Relaxed structures from a DFT study of interstitial H near the interface of amorphous SiO2 on amorphous InGaZnO4 (model 2)

They can include metastable forms and reference structures, such as a clean host or a free molecule. Learned potentials proposed many of the starting structures, and made any amorphous part.

A periodic cell (Ga20HIn20O150Si35Zn20, charge +1), relaxed in r2SCAN:
246
Lattice="11 0 0 0 11 0 0 0 26.7144" pbc="T T T"
In 8.383 5.796 0.12
In 0.012 9.044 0.095
O 3.514 9.068 0.145
Zn 9.041 1.162 0.27
O 6.998 1.453 0.253
O 7.257 3.969 0.545
Zn 10.713 3.533 0.632
O 6.687 6.907 0.724
O 6.819 9.492 0.898
O 9.758 10.543 1.008
Zn 5.941 0.187 1.144
Ga 2.548 10.533 1.125
Zn 2.661 7.568 1.243
O 9.716 7.793 1.27
O 3.953 6.244 1.684
O 4.223 0.037 1.831
O 9.54 2.416 1.802
Zn 2.344 2.555 1.752
O 1.442 9.179 1.816
O 1.011 4.078 2.017
O 9.076 5.325 2.101
O 1.621 0.856 2.168
In 8.494 9.224 2.28
Zn 10.688 6.564 2.374
Zn 10.564 0.727 2.477
In 7.892 3.429 2.614
In 5.711 6.655 2.599
O 3.55 3.344 2.949
O 1.478 6.837 2.929
In 2.833 5.252 3.197
O 6.585 1.983 3.35
O 7.462 7.637 3.447
Ga 4.543 10.247 3.502
O 8.926 10.819 3.544
O 6.745 5.064 3.644
Ga 1.614 8.584 3.651
O 3.517 8.739 3.711
O 6.356 10.191 3.733
In 0.058 3.614 3.808
Ga 8.48 5.979 3.852
Zn 4.803 2.393 4.026
Zn 1.905 0.834 4.298
O 0.149 1.64 4.256
Ga 7.343 0.666 4.448
O 9.138 4.074 4.408
O 4.43 6.256 4.415
O 10.057 6.744 4.423
O 3.849 0.627 4.509
O 0.903 10.014 4.62
O 1.537 4.646 5.072
Zn 6.88 8.678 5.113
Zn 10.066 0.087 5.164
Ga 5.717 5.141 5.336
Ga 3.706 7.713 5.46
O 1.779 7.774 5.543
O 8.623 1.353 5.649
O 4.553 3.642 5.594
O 5.025 9.016 5.948
Ga 2.753 3.62 6.137
In 0.229 6.34 6.131
O 6.644 6.734 6.116
O 8.306 9.572 6.09
O 6.173 0.96 6.225
O 2.34 1.804 6.276
In 9.026 3.252 6.423
O 7.029 4.224 6.407
In 4.299 0.073 6.523
Ga 1.077 9.481 6.468
O 10.973 10.971 6.936
O 3.975 6.671 7.028
O 9.539 5.314 7.117
Zn 7.857 0.395 7.296
Zn 6.142 2.687 7.267
Ga 7.722 5.795 7.323
O 2.686 9.874 7.256
Ga 0.875 1.487 7.417
O 10.88 3.027 7.42
O 10.855 8.317 7.438
Zn 5.565 7.752 7.486
Ga 9.036 8.838 7.574
O 2.793 4.115 7.896
O 8.033 2.274 8.131
O 1.058 6.097 8.181
Ga 2.963 5.954 8.361
O 8.187 7.404 8.355
O 4.41 0.619 8.584
Zn 0.007 4.502 8.683
O 8.364 10.127 8.78
Zn 3.329 2.505 8.864
O 5.391 3.061 8.999
O 5.41 8.744 9.046
O 1.658 1.431 9.086
O 7.18 5.241 9.068
Ga 0.651 7.813 9.224
In 3.527 9.711 9.171
O 2.565 7.744 9.543
Ga 8.593 2.702 9.81
O 4.154 5.749 9.81
Ga 8.702 6.173 9.813
Ga 5.641 4.643 9.916
O 0.498 9.572 10.026
Zn 9.831 10.572 10.008
O 9.485 4.385 10.146
O 9.949 1.506 10.17
O 10.32 7.064 10.235
In 7.028 8.949 10.291
In 5.265 1.337 10.424
Ga 0.683 1.99 10.516
O 3.677 2.633 10.844
O 1.035 3.811 10.826
O 7.343 2.159 11.095
Ga 3.688 7.083 11.122
O 3.489 10.595 11.055
O 7.873 7.125 11.177
O 6.095 10.624 11.313
O 8.732 9.741 11.517
Ga 2.734 3.914 11.652
In 1.564 10.114 11.734
O 5.889 4.741 11.751
Zn 10.576 4.683 11.9
O 5.294 7.862 11.86
O 0.905 1.099 12.095
O 2.969 5.687 12.229
In 9.653 7.947 12.241
O 2.701 8.268 12.273
In 7.651 0.408 12.419
Zn 6.909 3.389 12.665
In 4.402 9.649 12.745
In 6.678 6.416 12.764
O 10.767 6.3 12.855
Zn 1.455 7.05 13.157
O 0.301 9.061 13.3
O 2.599 3.414 13.428
O 6.194 1.824 13.482
O 8.07 4.738 13.524
O 10.339 3.467 13.599
O 8.99 0.749 13.85
O 8.154 7.583 13.83
O 2.444 10.49 13.795
In 0.951 2.104 13.88
In 3.464 5.086 14.244
O 5.605 10.459 14.199
O 5.277 6.223 14.419
Si 1.14 9.854 14.479
Si 9.173 4.103 14.558
Si 5.622 0.978 14.749
O 0.173 0.07 14.996
O 2.17 6.503 15.079
Si 9.532 10.995 15.136
O 4.166 1.53 15.223
O 8.952 9.515 15.327
O 8.3 3.046 15.436
Si 8.165 8.12 15.351
O 4.027 8.237 15.645
O 1.639 2.463 15.732
O 9.857 5.025 15.735
Si 5.299 7.237 15.716
O 6.608 8.137 15.826
O 1.435 8.919 15.759
O 6.604 1.151 16.049
Si 3.168 2.404 16.119
O 3.882 3.98 16.147
Si 2.515 7.765 16.051
O 9.203 0.797 16.496
Si 7.994 1.859 16.479
O 8.897 7.265 16.5
Si 9.41 5.852 17.049
O 5.093 6.219 16.97
Si 4.644 4.739 17.412
O 2.521 7.498 17.638
O 3.18 1.942 17.66
O 5.911 3.892 17.879
O 8.23 5.102 17.885
O 7.986 2.434 17.998
O 10.56 6.154 18.154
O 0.759 0.745 18.392
Si 7.413 3.85 18.466
O 3.636 4.807 18.652
Si 2.024 1.748 18.761
O 1.388 3.158 19.24
Si 2.554 7.909 19.197
O 9.878 9.73 19.266
Si 10.865 0.023 19.548
O 2.985 9.438 19.469
Si 10.854 6.516 19.707
O 1.109 7.521 19.8
O 2.892 1.07 19.957
O 3.626 7.025 20.017
O 7.396 3.925 20.102
Si 3.757 5.436 20.137
O 9.924 1.105 20.328
O 9.656 7.37 20.449
O 0.113 5.114 20.5
Si 2.56 10.6 20.529
Si 1.244 3.949 20.643
Si 9.304 8.958 20.613
O 0.961 10.498 20.635
O 5.227 5.235 20.76
O 2.639 4.702 21.026
O 7.708 8.962 21.015
Si 6.479 4.439 21.303
H 7.613 6.443 21.492
O 7.771 0.507 21.84
Si 9.398 0.569 21.773
O 0.975 2.825 21.77
O 9.821 9.954 21.838
O 3.203 10.49 21.979
O 7.41 5.691 22.089
Si 7.24 10 22.225
O 5.652 9.852 22.312
O 6.079 3.378 22.397
O 10.024 1.499 22.928
Si 4.421 10.637 23.004
Si 0.452 2.242 23.177
O 4.942 1.151 23.252
O 9.613 5.013 23.375
O 8.83 7.454 23.369
Si 8.323 5.945 23.59
Si 5.378 2.637 23.663
O 7.84 9.763 23.721
O 1.377 1.218 24.036
O 4.019 3.371 24.192
O 0.446 3.484 24.194
O 0.933 6.016 24.274
Si 8.872 8.722 24.417
O 3.931 9.998 24.393
Si 10.782 4.899 24.496
O 6.505 2.744 24.818
O 3.194 7.42 24.765
O 7.497 5.617 24.875
O 10.307 9.209 24.866
Si 2.066 6.413 25.372
O 5.574 8.341 25.444
Si 3.995 8.71 25.371
Si 1.215 1.29 25.67
Si 3.489 3.549 25.721
O 8.14 8.157 25.772
O 2.791 4.999 25.863
O 10.187 4.917 26.02
O 10.794 1.862 26.198
O 2.39 2.4 26.232
O 1.547 10.834 26.276
Si 6.382 2.892 26.437
O 1.308 7.163 26.583
Si 6.722 8.267 26.551
O 4.775 3.2 26.684

A periodic cell (Ga20HIn20O150Si35Zn20, net moment 1 μB), relaxed in r2SCAN:
246
Lattice="11 0 0 0 11 0 0 0 26.7144" pbc="T T T"
In 10.957 9.006 0.027
O 3.347 8.997 0.106
O 7.085 1.413 0.222
In 8.411 5.888 0.161
Zn 9.069 1.143 0.286
O 7.275 3.987 0.569
Zn 10.655 3.582 0.689
O 6.693 7.008 0.769
O 9.755 10.498 1.006
O 6.694 9.575 1.08
Ga 2.497 10.505 1.091
Zn 2.562 7.484 1.222
O 9.684 7.711 1.184
Zn 6.056 0.407 1.526
O 3.928 6.238 1.698
O 9.525 2.397 1.849
Zn 2.299 2.518 1.805
O 1.361 9.134 1.761
O 4.191 10.985 1.792
O 0.999 4.055 2.054
O 9.059 5.311 2.137
O 1.575 0.81 2.153
In 8.48 9.178 2.271
Zn 10.655 6.532 2.388
Zn 10.532 0.698 2.497
In 7.87 3.419 2.63
In 5.686 6.658 2.612
O 3.587 3.336 2.883
O 1.446 6.815 2.923
O 6.529 1.847 3.193
In 2.821 5.224 3.207
O 7.455 7.621 3.479
Ga 4.469 10.213 3.473
O 8.881 10.783 3.544
Ga 1.562 8.562 3.636
O 6.711 5.035 3.654
O 3.456 8.714 3.713
In 0.03 3.601 3.849
O 6.28 10.178 3.783
Ga 8.455 5.961 3.89
Zn 4.765 2.36 4.015
Zn 1.867 0.797 4.31
O 0.127 1.616 4.269
O 9.093 4.058 4.433
O 4.408 6.246 4.433
O 10.04 6.737 4.435
O 3.804 0.61 4.491
Ga 7.297 0.628 4.467
O 0.854 9.989 4.612
O 1.543 4.624 5.08
Zn 6.842 8.662 5.134
Zn 10.027 0.077 5.171
Ga 5.692 5.129 5.352
Ga 3.668 7.697 5.473
O 8.581 1.356 5.629
O 4.54 3.609 5.577
O 1.746 7.765 5.551
O 4.98 9 5.969
In 0.214 6.324 6.145
O 6.623 6.726 6.14
O 8.26 9.577 6.121
O 6.136 0.967 6.21
Ga 2.745 3.596 6.152
O 2.333 1.778 6.302
In 9.002 3.242 6.445
O 6.996 4.218 6.439
In 4.257 0.071 6.517
Ga 1.046 9.465 6.471
O 10.947 10.965 6.939
O 3.949 6.655 7.045
O 9.514 5.303 7.148
Zn 7.827 0.383 7.3
Zn 6.114 2.674 7.29
O 2.646 9.877 7.27
Ga 0.862 1.47 7.441
O 10.864 3.011 7.431
Ga 7.695 5.789 7.356
Zn 5.528 7.748 7.506
O 10.833 8.311 7.464
Ga 9.014 8.832 7.595
O 2.794 4.098 7.909
O 8.021 2.252 8.143
O 1.049 6.091 8.208
Ga 2.949 5.934 8.383
O 8.167 7.402 8.389
O 4.399 0.615 8.586
Zn 10.976 4.503 8.677
O 8.355 10.129 8.803
Zn 3.318 2.495 8.893
O 5.383 3.051 9.029
O 1.639 1.429 9.117
O 7.172 5.231 9.108
O 5.393 8.738 9.073
Ga 0.649 7.813 9.246
In 3.508 9.713 9.179
O 2.562 7.744 9.57
Ga 8.592 2.701 9.818
O 4.14 5.74 9.836
Ga 8.7 6.171 9.84
Ga 5.627 4.633 9.948
Zn 9.843 10.568 10.008
O 0.509 9.574 10.058
O 9.943 1.505 10.21
O 9.489 4.382 10.165
O 10.316 7.067 10.261
In 7.027 8.944 10.307
In 5.244 1.313 10.444
Ga 0.678 2.005 10.554
O 3.673 2.638 10.878
O 1.047 3.818 10.873
O 7.342 2.164 11.103
Ga 3.692 7.1 11.136
O 3.505 10.617 11.068
O 7.884 7.125 11.215
O 6.112 10.618 11.353
O 8.753 9.741 11.534
Ga 2.748 3.934 11.687
O 5.865 4.749 11.791
In 1.578 10.137 11.763
Zn 10.591 4.697 11.919
O 5.304 7.862 11.883
O 0.913 1.117 12.136
O 2.974 5.716 12.26
In 9.67 7.955 12.262
O 2.72 8.299 12.3
In 7.702 0.428 12.406
Zn 6.897 3.386 12.665
In 6.691 6.421 12.792
In 4.432 9.668 12.755
O 10.788 6.313 12.882
Zn 1.467 7.088 13.191
O 0.323 9.074 13.353
O 6.251 1.805 13.502
O 2.63 3.455 13.475
O 8.074 4.721 13.527
O 10.348 3.441 13.608
O 2.455 10.533 13.825
O 8.979 0.723 13.904
In 1 2.124 13.925
O 8.179 7.585 13.884
In 3.496 5.146 14.267
O 5.584 10.461 14.259
O 5.317 6.279 14.47
Si 1.161 9.889 14.518
Si 9.178 4.085 14.555
Si 5.657 0.986 14.774
O 0.19 0.103 15.039
O 2.205 6.558 15.122
Si 9.55 0.002 15.191
O 4.22 1.608 15.222
Si 8.21 8.121 15.402
O 9.016 9.505 15.411
O 8.321 3.054 15.479
O 9.875 5.042 15.687
O 4.063 8.294 15.685
O 1.702 2.497 15.783
Si 5.334 7.295 15.762
O 1.472 8.971 15.81
O 6.656 8.182 15.904
O 6.626 1.153 16.087
Si 3.243 2.484 16.133
Si 2.552 7.818 16.096
O 3.933 4.066 16.177
O 9.218 0.812 16.548
Si 8.004 1.876 16.532
O 8.912 7.25 16.567
Si 9.49 5.824 17.04
O 5.118 6.299 17.029
Si 4.698 4.805 17.462
O 3.324 2.049 17.682
O 2.576 7.559 17.686
O 5.992 3.984 17.878
O 8.373 5.073 17.948
O 7.98 2.446 18.05
O 10.746 6.095 18.032
O 0.943 0.806 18.333
Si 7.464 3.884 18.543
H 7.445 8.647 18.599
O 3.709 4.844 18.719
Si 2.158 1.833 18.76
O 10.302 9.66 18.911
O 1.463 3.196 19.267
Si 2.581 7.905 19.258
Si 10.989 0.047 19.396
O 7.709 9.075 19.417
Si 10.887 6.478 19.607
O 2.938 9.454 19.571
O 1.153 7.451 19.84
Si 9.231 8.922 19.933
O 9.801 0.988 20.02
O 2.998 1.117 19.954
O 3.687 7.056 20.069
O 9.615 7.356 20.11
O 7.403 3.969 20.16
Si 3.812 5.457 20.221
O 0.074 5.103 20.456
Si 2.564 10.688 20.545
Si 1.244 3.993 20.661
O 0.956 10.693 20.691
O 5.231 5.215 20.902
O 2.619 4.766 21.06
O 9.313 9.792 21.33
Si 9.248 0.429 21.441
Si 6.562 4.502 21.441
O 7.651 0.702 21.743
O 0.911 2.885 21.785
O 3.323 10.636 21.967
O 6.033 3.209 22.303
O 7.402 5.521 22.338
O 5.802 9.713 22.461
O 10.068 1.136 22.626
Si 6.916 10.831 22.865
Si 4.455 10.427 23.033
Si 0.179 2.232 23.07
O 5.534 0.844 23.391
O 8.203 7.883 23.353
O 9.739 5.86 23.534
Si 8.164 6.257 23.584
Si 5.571 2.567 23.678
O 10.478 3.423 23.88
O 7.921 10.386 24.014
O 1.237 1.478 24.051
O 4.091 2.94 24.207
O 1.166 5.46 24.306
O 3.803 9.878 24.357
Si 10.634 4.922 24.473
Si 8.702 8.969 24.459
O 3.225 7.279 24.744
O 6.678 2.826 24.809
O 10.251 9.155 24.779
O 7.548 5.842 24.988
Si 2.182 6.162 25.365
Si 3.923 8.603 25.393
O 5.521 8.425 25.526
Si 1.162 1.337 25.678
Si 3.603 3.353 25.732
O 3.121 4.877 25.839
O 8.054 8.534 25.88
O 10.165 4.902 26.041
O 10.774 1.921 26.244
O 1.5 10.852 26.207
O 2.391 2.364 26.256
Si 6.501 2.859 26.448
O 1.333 6.927 26.504
O 4.878 2.992 26.677
Si 6.652 8.412 26.666

A periodic cell (Ga20HIn20O150Si35Zn20, net moment 1 μB), relaxed in r2SCAN:
246
Lattice="11 0 0 0 11 0 0 0 26.7144" pbc="T T T"
In 8.391 5.857 0.136
In 0.034 9.012 0.081
Zn 9.021 1.127 0.243
O 7.013 1.46 0.158
O 3.492 9.06 0.15
O 7.237 3.991 0.511
Zn 10.681 3.529 0.62
O 6.695 7.012 0.742
O 6.821 9.604 0.977
O 9.776 10.513 0.983
Ga 2.564 10.536 1.121
O 9.723 7.741 1.234
Zn 2.667 7.565 1.271
Zn 6.079 0.393 1.459
O 3.957 6.231 1.682
O 4.242 0.026 1.829
O 9.511 2.387 1.769
Zn 2.316 2.554 1.756
O 1.441 9.178 1.814
O 0.985 4.065 2.013
O 9.054 5.304 2.099
O 1.611 0.846 2.152
In 8.518 9.182 2.273
Zn 10.689 6.515 2.368
Zn 10.553 0.719 2.451
In 7.866 3.413 2.567
In 5.711 6.653 2.597
O 3.573 3.337 2.899
O 1.475 6.823 2.925
O 6.549 1.846 3.179
In 2.837 5.234 3.194
O 7.471 7.609 3.462
Ga 4.511 10.214 3.489
O 8.912 10.794 3.527
O 6.72 5.023 3.628
Ga 1.594 8.569 3.651
O 3.498 8.708 3.708
In 0.045 3.613 3.823
O 6.324 10.161 3.758
Ga 8.47 5.943 3.857
Zn 4.783 2.351 3.991
O 0.133 1.626 4.234
Zn 1.885 0.815 4.287
Ga 7.326 0.626 4.439
O 9.098 4.04 4.392
O 4.423 6.238 4.421
O 10.06 6.703 4.411
O 3.827 0.605 4.497
O 0.881 10.001 4.618
Zn 10.059 0.087 5.146
O 1.552 4.627 5.066
Zn 6.864 8.647 5.12
Ga 5.707 5.116 5.328
Ga 3.692 7.691 5.464
O 1.768 7.766 5.545
O 8.6 1.346 5.617
O 4.557 3.597 5.565
O 5.003 8.996 5.96
Ga 2.758 3.591 6.127
In 0.233 6.318 6.124
O 6.632 6.717 6.121
O 8.28 9.566 6.096
O 6.155 0.957 6.194
O 2.329 1.778 6.275
In 9.01 3.238 6.413
O 7.012 4.211 6.415
In 4.279 0.061 6.512
Ga 1.058 9.469 6.469
O 10.949 10.962 6.933
O 3.962 6.651 7.035
O 9.524 5.298 7.126
Zn 7.841 0.378 7.277
Zn 6.123 2.669 7.266
Ga 7.707 5.782 7.332
O 2.661 9.874 7.261
Ga 0.865 1.47 7.42
O 10.864 3.007 7.414
O 10.845 8.303 7.446
Zn 5.546 7.736 7.494
Ga 9.027 8.826 7.572
O 2.805 4.088 7.886
O 8.026 2.25 8.123
O 1.055 6.08 8.191
Ga 2.956 5.922 8.364
O 8.177 7.397 8.367
O 4.406 0.609 8.576
Zn 10.966 4.502 8.653
O 8.359 10.121 8.78
Zn 3.325 2.484 8.867
O 5.394 3.043 9.009
O 1.643 1.422 9.095
O 7.173 5.231 9.084
O 5.398 8.728 9.06
Ga 0.652 7.8 9.226
In 3.515 9.703 9.167
O 2.565 7.733 9.555
Ga 8.588 2.695 9.798
O 4.142 5.726 9.819
Ga 8.699 6.167 9.819
Ga 5.633 4.625 9.927
O 0.508 9.563 10.03
Zn 9.845 10.562 9.984
O 9.938 1.496 10.187
O 9.482 4.376 10.151
O 10.32 7.056 10.247
In 7.037 8.947 10.278
In 5.255 1.313 10.426
Ga 0.672 1.989 10.525
O 3.673 2.624 10.851
O 1.031 3.8 10.861
O 7.347 2.161 11.097
Ga 3.684 7.084 11.115
O 3.497 10.602 11.055
O 7.877 7.122 11.19
O 6.109 10.61 11.334
O 8.753 9.739 11.512
Ga 2.736 3.911 11.656
In 1.57 10.117 11.739
O 5.876 4.734 11.771
Zn 10.574 4.684 11.903
O 5.289 7.845 11.869
O 0.896 1.096 12.109
O 2.957 5.692 12.23
In 9.659 7.946 12.241
O 2.704 8.277 12.283
In 7.697 0.42 12.387
Zn 6.903 3.38 12.666
In 4.424 9.651 12.731
In 6.681 6.414 12.767
O 10.762 6.295 12.874
Zn 1.453 7.052 13.143
O 0.3 9.064 13.319
O 2.621 3.419 13.443
O 6.23 1.799 13.492
O 10.339 3.454 13.621
O 8.062 4.723 13.552
O 2.439 10.508 13.809
O 8.971 0.719 13.891
In 0.972 2.108 13.887
O 8.159 7.584 13.851
In 3.485 5.107 14.229
O 5.572 10.443 14.237
O 5.292 6.243 14.438
Si 1.141 9.863 14.489
Si 9.171 4.087 14.575
Si 5.636 0.967 14.755
O 0.174 0.073 15.029
O 2.175 6.508 15.075
O 4.191 1.563 15.217
Si 9.536 10.981 15.171
Si 8.169 8.114 15.372
O 8.99 9.489 15.389
O 8.309 3.034 15.471
O 1.661 2.471 15.748
Si 5.31 7.256 15.732
O 4.029 8.243 15.675
O 9.855 5.015 15.751
O 6.61 8.171 15.845
O 1.44 8.927 15.774
Si 2.514 7.764 16.047
O 6.607 1.132 16.069
Si 3.198 2.439 16.107
O 3.902 4.015 16.148
O 9.2 0.783 16.535
Si 7.989 1.848 16.508
O 8.852 7.233 16.537
O 5.129 6.241 16.994
Si 9.396 5.825 17.069
Si 4.667 4.758 17.422
O 2.506 7.474 17.635
O 3.235 1.988 17.657
O 5.921 3.898 17.887
O 8.257 5.062 17.936
O 7.966 2.409 18.033
O 10.565 6.159 18.154
O 0.809 0.791 18.357
Si 7.405 3.829 18.53
Si 2.077 1.795 18.745
O 3.645 4.842 18.653
Si 2.555 7.909 19.181
O 9.926 9.771 19.223
O 1.423 3.184 19.251
O 2.966 9.453 19.421
Si 10.909 0.085 19.499
Si 10.873 6.512 19.698
O 1.106 7.546 19.801
O 2.923 1.085 19.938
O 3.631 7.055 20.019
O 7.378 3.888 20.148
Si 3.805 5.459 20.144
O 9.933 1.145 20.263
O 9.675 7.409 20.425
O 0.142 5.131 20.506
Si 2.58 10.614 20.491
Si 9.438 8.987 20.569
O 0.971 10.546 20.617
Si 1.286 3.975 20.657
O 5.274 5.287 20.728
H 7.184 8.241 20.89
O 2.673 4.734 21.033
O 7.726 9.038 21.001
Si 6.499 4.473 21.381
Si 9.406 0.642 21.71
O 7.77 0.558 21.758
O 1.002 2.846 21.773
O 9.786 10.005 21.791
O 3.268 10.461 21.913
O 7.335 5.532 22.248
O 5.875 3.273 22.254
O 5.704 9.825 22.372
Si 7.258 10.143 22.357
O 10.018 1.538 22.877
Si 4.408 10.604 23.026
Si 0.442 2.289 23.18
O 4.959 1.085 23.324
O 8.6 7.573 23.32
O 9.649 5.226 23.392
Si 8.223 5.988 23.536
Si 5.328 2.632 23.621
O 7.963 9.957 23.773
O 1.351 1.245 24.026
O 3.952 3.314 24.176
O 0.357 3.522 24.178
O 1.009 6.006 24.279
O 3.839 9.923 24.347
Si 8.87 8.74 24.433
Si 10.774 4.977 24.508
O 6.489 2.823 24.738
O 3.284 7.354 24.813
O 10.366 9.085 24.814
O 7.558 5.722 24.943
Si 2.116 6.38 25.403
Si 4.004 8.697 25.396
O 5.606 8.476 25.467
Si 1.199 1.278 25.67
Si 3.482 3.507 25.723
O 8.138 8.329 25.817
O 2.811 4.961 25.899
O 10.218 4.957 26.043
O 10.773 1.846 26.176
O 2.37 2.378 26.233
O 1.547 10.821 26.258
Si 6.399 2.904 26.373
O 4.785 3.152 26.648
O 1.342 7.15 26.587
Si 6.725 8.399 26.611

A periodic cell (Ga20HIn20O150Si35Zn20, charge -1), relaxed in r2SCAN:
246
Lattice="11 0 0 0 11 0 0 0 26.7144" pbc="T T T"
In 8.399 5.778 0.055
O 3.529 9.05 0.14
In 10.993 9.051 0.077
Zn 9.033 1.17 0.219
O 6.996 1.464 0.185
Zn 10.741 3.526 0.605
O 7.245 3.963 0.557
O 6.74 6.903 0.771
Zn 5.887 0.146 0.909
O 6.799 9.473 0.909
O 9.745 10.575 1.015
Ga 2.562 10.523 1.088
Zn 2.665 7.564 1.212
O 9.764 7.862 1.358
Zn 2.372 2.562 1.69
O 3.964 6.257 1.699
O 4.245 0.054 1.781
O 9.559 2.434 1.808
O 1.464 9.185 1.814
O 1.037 4.088 2.007
O 9.089 5.352 2.09
O 1.647 0.861 2.156
In 8.488 9.259 2.276
Zn 10.581 0.746 2.435
Zn 10.719 6.567 2.356
In 7.904 3.456 2.587
In 5.728 6.679 2.595
O 3.524 3.326 2.973
O 1.496 6.842 2.953
In 2.843 5.25 3.183
O 6.618 2.036 3.399
O 7.469 7.662 3.474
Ga 4.577 10.28 3.452
O 6.761 5.087 3.649
Ga 1.642 8.602 3.631
O 8.94 10.839 3.561
O 3.547 8.773 3.72
In 0.057 3.615 3.769
Ga 8.499 6.01 3.827
O 6.371 10.207 3.772
Zn 4.824 2.412 4.017
Zn 1.933 0.839 4.237
O 0.18 1.65 4.253
Ga 7.372 0.686 4.437
O 9.157 4.086 4.409
O 4.44 6.268 4.425
O 10.067 6.755 4.443
O 3.869 0.64 4.487
O 0.931 10.024 4.617
Zn 10.103 0.121 5.147
O 1.539 4.646 5.079
Zn 6.883 8.699 5.123
Ga 5.739 5.154 5.329
Ga 3.724 7.729 5.458
O 4.572 3.659 5.599
O 1.797 7.79 5.553
O 8.639 1.356 5.667
O 5.032 9.026 5.982
Ga 2.769 3.629 6.129
In 0.256 6.336 6.116
O 6.648 6.741 6.138
O 8.297 9.584 6.121
O 6.176 0.976 6.246
O 2.383 1.808 6.297
In 9.042 3.26 6.412
O 7.049 4.235 6.411
In 4.298 0.093 6.511
Ga 1.094 9.488 6.46
O 10.991 10.981 6.929
O 3.973 6.692 7.042
O 9.556 5.316 7.138
Zn 7.861 0.397 7.294
Zn 6.154 2.7 7.264
Ga 7.738 5.803 7.328
O 2.689 9.9 7.27
Ga 0.899 1.492 7.413
O 10.894 3.026 7.421
Zn 5.571 7.759 7.497
O 10.871 8.333 7.45
Ga 9.052 8.849 7.587
O 2.807 4.125 7.893
O 8.045 2.285 8.138
O 1.065 6.107 8.185
Ga 2.967 5.96 8.365
O 8.207 7.411 8.366
O 4.425 0.625 8.593
Zn 10.99 4.519 8.664
O 8.373 10.136 8.799
Zn 3.339 2.513 8.86
O 5.4 3.077 8.998
O 1.669 1.44 9.091
O 7.183 5.258 9.073
O 5.417 8.736 9.068
Ga 0.656 7.825 9.229
In 3.543 9.721 9.175
O 2.567 7.76 9.56
Ga 8.6 2.707 9.817
O 4.146 5.754 9.825
Ga 8.709 6.182 9.822
Ga 5.644 4.657 9.918
O 0.49 9.58 10.045
Zn 9.828 10.588 10.035
O 9.964 1.521 10.178
O 9.491 4.393 10.153
O 10.328 7.071 10.244
In 7.04 8.959 10.3
In 5.278 1.353 10.424
Ga 0.699 2.006 10.52
O 3.688 2.649 10.845
O 1.052 3.824 10.838
O 7.35 2.16 11.102
Ga 3.688 7.091 11.142
O 3.49 10.595 11.064
O 7.878 7.131 11.186
O 6.094 10.632 11.311
O 8.729 9.746 11.535
Ga 2.751 3.932 11.664
O 5.901 4.751 11.748
In 1.566 10.119 11.744
Zn 10.59 4.689 11.91
O 5.296 7.871 11.875
O 0.917 1.109 12.097
O 2.985 5.698 12.259
In 9.662 7.953 12.255
O 2.703 8.276 12.294
In 7.623 0.403 12.453
Zn 6.92 3.399 12.667
In 6.683 6.423 12.778
In 4.396 9.652 12.765
O 10.788 6.311 12.858
Zn 1.469 7.062 13.21
O 0.308 9.069 13.313
O 2.607 3.425 13.432
O 6.178 1.847 13.482
O 8.085 4.747 13.507
O 10.341 3.467 13.587
O 9.003 0.738 13.839
O 8.166 7.59 13.834
O 2.444 10.506 13.801
In 0.959 2.111 13.886
O 5.618 10.486 14.189
In 3.46 5.085 14.292
O 5.284 6.222 14.421
Si 1.144 9.867 14.494
Si 9.175 4.102 14.556
Si 5.613 1.004 14.76
O 0.172 0.082 15.002
Si 9.529 0.003 15.146
O 2.181 6.521 15.121
O 4.152 1.54 15.227
O 8.956 9.518 15.329
O 8.289 3.038 15.404
Si 8.183 8.114 15.366
O 4.042 8.251 15.62
O 1.641 2.492 15.728
O 9.859 5.016 15.723
Si 5.305 7.238 15.723
O 6.62 8.131 15.821
O 1.451 8.933 15.765
O 6.599 1.171 16.048
Si 3.163 2.413 16.147
Si 2.54 7.793 16.093
O 3.884 3.983 16.168
O 9.191 0.816 16.488
Si 7.986 1.885 16.494
O 8.923 7.25 16.49
O 5.071 6.226 16.964
Si 9.426 5.833 17.062
Si 4.643 4.748 17.451
O 3.165 1.931 17.669
O 2.582 7.584 17.676
O 5.923 3.912 17.875
O 8.238 5.095 17.877
O 7.986 2.463 17.994
O 10.618 6.11 18.113
O 0.741 0.78 18.406
Si 7.411 3.867 18.526
O 3.615 4.825 18.663
Si 2.015 1.747 18.794
O 9.965 9.704 19.134
O 1.399 3.172 19.245
Si 2.573 7.92 19.27
Si 10.827 0.03 19.55
O 2.984 9.439 19.601
Si 10.844 6.506 19.687
O 1.121 7.484 19.795
O 2.903 1.075 19.968
O 7.39 3.914 20.129
O 3.637 7.008 20.053
Si 3.772 5.416 20.18
O 9.813 1.032 20.325
O 9.629 7.364 20.314
Si 9.235 8.95 20.44
O 0.097 5.107 20.489
O 7.658 9.111 20.624
O 0.93 10.563 20.649
Si 2.523 10.638 20.61
Si 1.225 3.949 20.657
O 5.231 5.177 20.745
O 2.621 4.695 21.045
Si 6.51 4.456 21.388
O 9.802 9.825 21.733
Si 9.27 0.416 21.769
O 0.925 2.812 21.762
O 7.692 0.303 21.886
O 5.519 10.109 22.133
O 3.042 10.619 22.11
O 7.339 5.512 22.247
Si 7.099 9.64 22.193
O 5.929 3.233 22.273
H 6.74 8.217 22.528
O 9.998 1.367 22.89
Si 4.364 10.693 23.026
Si 0.373 2.175 23.14
O 9.58 4.979 23.392
O 8.928 7.405 23.44
O 4.777 1.177 23.532
Si 8.254 5.93 23.516
Si 5.33 2.67 23.644
O 7.882 9.796 23.764
O 1.345 1.194 24.021
O 0.364 3.409 24.185
O 4.012 3.498 24.198
O 0.947 5.936 24.285
Si 8.884 8.719 24.396
O 3.949 9.904 24.378
Si 10.746 4.854 24.47
O 6.488 2.851 24.782
O 3.192 7.349 24.815
O 7.526 5.656 24.91
O 10.328 9.219 24.879
Si 2.037 6.366 25.401
Si 4.016 8.648 25.363
O 5.584 8.266 25.486
Si 1.212 1.277 25.64
Si 3.483 3.558 25.719
O 8.202 8.163 25.827
O 10.22 4.891 26.034
O 2.749 4.974 25.969
O 10.808 1.837 26.231
O 2.396 2.38 26.221
O 1.553 10.827 26.267
Si 6.375 2.919 26.393
Si 6.764 8.235 26.549
O 1.279 7.141 26.604
O 4.765 3.18 26.691
